Relaxed structures: R-3m Ge4As2Te7(0001) on R-3c Ga2O3(0001)

4 cells of Ge4As2Te7(0001) on 3 of Ga2O3(0001), with [2-1-10] along [10-10]; the film is strained by +4.2% and +4.2% in the plane and −3.6% along its normal. The learned potential PET-MAD placed the film on the substrate, for up to three pairs of terminations. DFT then relaxed up to 6 Å on each side of the interface, with the rest of the substrate held and the rest of the film rigid, and the same atoms of each slab alone.

The interface (8 As, 48 Ga, 16 Ge, 72 O and 28 Te atoms), relaxed in r2SCAN+rVV10:
172
Lattice="0 8.6351 0 -7.4782 -4.3175 0 0 0 53.76" pbc="T T F"
Ga -2.493 -1.439 7.451
Ga -4.986 2.878 7.451
Ga 0 2.878 7.451
O -5.712 -1.377 7.585
O -3.431 0.06 7.585
O -5.817 1.317 7.586
O -0.831 1.317 7.586
O -3.219 2.94 7.585
O -5.924 4.377 7.585
O -0.939 4.377 7.585
O -3.324 5.635 7.586
O -0.726 7.258 7.585
Ga -4.987 -2.879 8.474
Ga -2.494 1.438 8.474
Ga -0.001 5.756 8.474
Ga -4.986 0 8.828
Ga -0.001 0 8.828
Ga -2.493 4.318 8.828
O -6.526 -2.884 9.825
O -4.22 -1.541 9.824
O -6.703 0.106 9.824
O -1.718 0.107 9.824
O -4.033 1.434 9.825
O -6.713 2.776 9.824
O -1.727 2.776 9.824
O -4.21 4.424 9.824
O -1.54 5.751 9.825
Ga -2.494 -1.439 10.681
Ga -4.986 2.879 10.681
Ga -0.001 2.879 10.681
Ga -4.986 -2.878 11.244
Ga -2.493 1.44 11.244
Ga 0 5.757 11.244
O -5.966 -1.439 12.075
O -3.249 -0.129 12.075
O -5.742 1.568 12.075
O -0.756 1.568 12.075
O -3.473 2.878 12.075
O -5.742 4.188 12.075
O -0.756 4.188 12.075
O -3.249 5.886 12.075
O -0.98 7.196 12.075
Ga -4.986 0 12.899
Ga 0 0 12.899
Ga -2.493 4.318 12.899
Ga -2.493 -1.439 13.488
Ga -4.986 2.878 13.488
Ga 0 2.878 13.488
O -6.722 -3.008 14.312
O -4.229 -1.31 14.312
O -6.498 0 14.312
O -1.513 0 14.312
O -4.229 1.31 14.312
O -6.722 3.008 14.312
O -1.736 3.008 14.312
O -4.005 4.318 14.312
O -1.736 5.628 14.312
Ga -4.986 -2.878 15.136
Ga -2.493 1.439 15.136
Ga 0 5.757 15.136
Ga -4.986 0 15.725
Ga 0 0 15.725
Ga -2.493 4.318 15.725
O -5.742 -1.568 16.549
O -3.249 0.129 16.549
O -5.966 1.439 16.549
O -0.98 1.439 16.549
O -3.249 2.749 16.549
O -5.742 4.447 16.549
O -0.756 4.447 16.549
O -3.473 5.757 16.549
O -0.756 7.067 16.549
Ga -2.493 -1.439 17.373
Ga -4.986 2.878 17.373
Ga 0 2.878 17.373
Ga -4.986 -2.878 17.961
Ga -2.493 1.439 17.961
Ga 0 5.757 17.961
O -6.723 -2.753 18.779
O -4.01 -1.437 18.781
O -6.712 -0.131 18.781
O -1.734 -0.132 18.774
O -4.233 1.569 18.774
O -6.502 2.887 18.779
O -1.511 2.882 18.775
O -4.226 4.19 18.78
O -1.743 5.876 18.78
Ga -4.979 0.007 19.599
Ga -0.007 0.001 19.597
Ga -2.493 4.309 19.598
Ga -7.469 -1.436 20.175
Ga -4.995 2.884 20.18
Ga -2.495 7.185 20.178
O -5.748 -1.349 21.05
O -3.454 0.002 21.005
O -5.766 1.329 21.016
O -0.771 1.332 21.011
O -3.255 2.984 21.005
O -5.939 4.335 21.036
O -0.946 4.322 21.027
O -3.277 5.645 21.041
O -0.766 7.291 21.015
Ga -2.498 1.437 21.982
Ga -4.985 5.752 22.04
Ga 0 5.757 22.006
Ga 0 0.015 22.348
Ga -4.97 -0.011 22.353
Ga -2.513 4.308 22.352
O -1.675 0.124 23.207
O -4.043 1.382 23.217
O -1.77 2.806 23.229
O -6.555 -2.931 23.305
O -4.24 -1.5 23.295
O -6.615 0.143 23.277
O -6.787 2.829 23.254
O -4.169 4.413 23.283
O -1.556 5.655 23.274
Ga -5.019 2.854 23.539
Ga 0 2.91 23.483
Ga -2.462 7.178 23.528
Te -1.102 3.702 26.129
Te -4.987 -2.846 26.238
Te -5.165 1.766 26.17
Te -1.426 7.769 26.157
As -0.108 5.831 27.412
As -3.656 -1.094 27.753
As -4.294 3.701 27.787
As -0.158 1.919 27.9
Te -2.537 5.864 29.547
Te -6.279 -0.742 29.56
Te -2.454 1.565 29.551
Te -6.296 3.634 29.596
Ge -5.227 -2.916 31.204
Ge -1.488 -0.757 31.204
Ge -5.227 1.401 31.204
Ge -1.488 3.56 31.204
Te -3.768 -0.631 32.959
Te -0.029 1.528 32.959
Te -3.768 3.687 32.959
Te -0.029 5.845 32.959
Ge -6.458 -0.752 34.614
Ge -2.719 1.407 34.614
Ge -6.458 3.565 34.614
Ge -2.719 5.724 34.614
Te -4.986 -2.76 36.306
Te -1.247 -0.602 36.306
Te -4.986 1.557 36.306
Te -1.247 3.716 36.306
Ge -3.937 -0.762 38.02
Ge -0.197 1.397 38.02
Ge -3.937 3.556 38.02
Ge -0.197 5.715 38.02
Te -6.27 -0.608 39.685
Te -2.53 1.551 39.685
Te -6.27 3.71 39.685
Te -2.53 5.869 39.685
Ge -5.196 -2.962 41.442
Ge -1.457 -0.803 41.442
Ge -5.196 1.356 41.442
Ge -1.457 3.515 41.442
Te -3.794 -0.635 43.047
Te -0.055 1.523 43.047
Te -3.794 3.682 43.047
Te -0.055 5.841 43.047
As -6.489 -0.936 44.893
As -2.75 1.223 44.893
As -6.489 3.382 44.893
As -2.75 5.54 44.893
Te -5.058 -2.837 46.354
Te -1.319 -0.678 46.354
Te -5.058 1.481 46.354
Te -1.319 3.64 46.354

The strained slab of R-3m Ge4As2Te7(0001) alone (8 As, 16 Ge and 28 Te atoms), relaxed in r2SCAN+rVV10:
52
Lattice="0 8.6351 0 -7.4782 -4.3175 0 0 0 33.6" pbc="T T F"
Te -5.061 -2.769 6.748
Te -1.325 -0.609 6.749
Te -5.064 1.548 6.75
Te -1.323 3.708 6.749
As -4.075 -0.71 8.232
As -0.337 1.451 8.231
As -4.077 3.609 8.232
As -0.336 5.768 8.231
Te -6.277 -0.616 10.024
Te -2.536 1.541 10.023
Te -6.277 3.701 10.025
Te -2.537 5.859 10.024
Ge -5.222 -2.9 11.682
Ge -1.483 -0.741 11.682
Ge -5.222 1.418 11.682
Ge -1.483 3.576 11.682
Te -3.763 -0.615 13.437
Te -0.024 1.544 13.437
Te -3.763 3.703 13.437
Te -0.024 5.861 13.437
Ge -6.453 -0.736 15.092
Ge -2.713 1.423 15.092
Ge -6.453 3.582 15.092
Ge -2.713 5.74 15.092
Te -4.981 -2.744 16.784
Te -1.242 -0.585 16.784
Te -4.981 1.574 16.784
Te -1.242 3.732 16.784
Ge -3.931 -0.745 18.497
Ge -0.192 1.413 18.497
Ge -3.931 3.572 18.497
Ge -0.192 5.731 18.497
Te -6.264 -0.592 20.163
Te -2.525 1.567 20.163
Te -6.264 3.726 20.163
Te -2.525 5.885 20.163
Ge -5.191 -2.945 21.92
Ge -1.452 -0.786 21.92
Ge -5.191 1.372 21.92
Ge -1.452 3.531 21.92
Te -3.789 -0.619 23.525
Te -0.05 1.54 23.525
Te -3.789 3.698 23.525
Te -0.05 5.857 23.525
As -6.484 -0.92 25.37
As -2.745 1.239 25.37
As -6.484 3.398 25.37
As -2.745 5.557 25.37
Te -5.053 -2.82 26.831
Te -1.313 -0.662 26.831
Te -5.053 1.497 26.831
Te -1.313 3.656 26.831
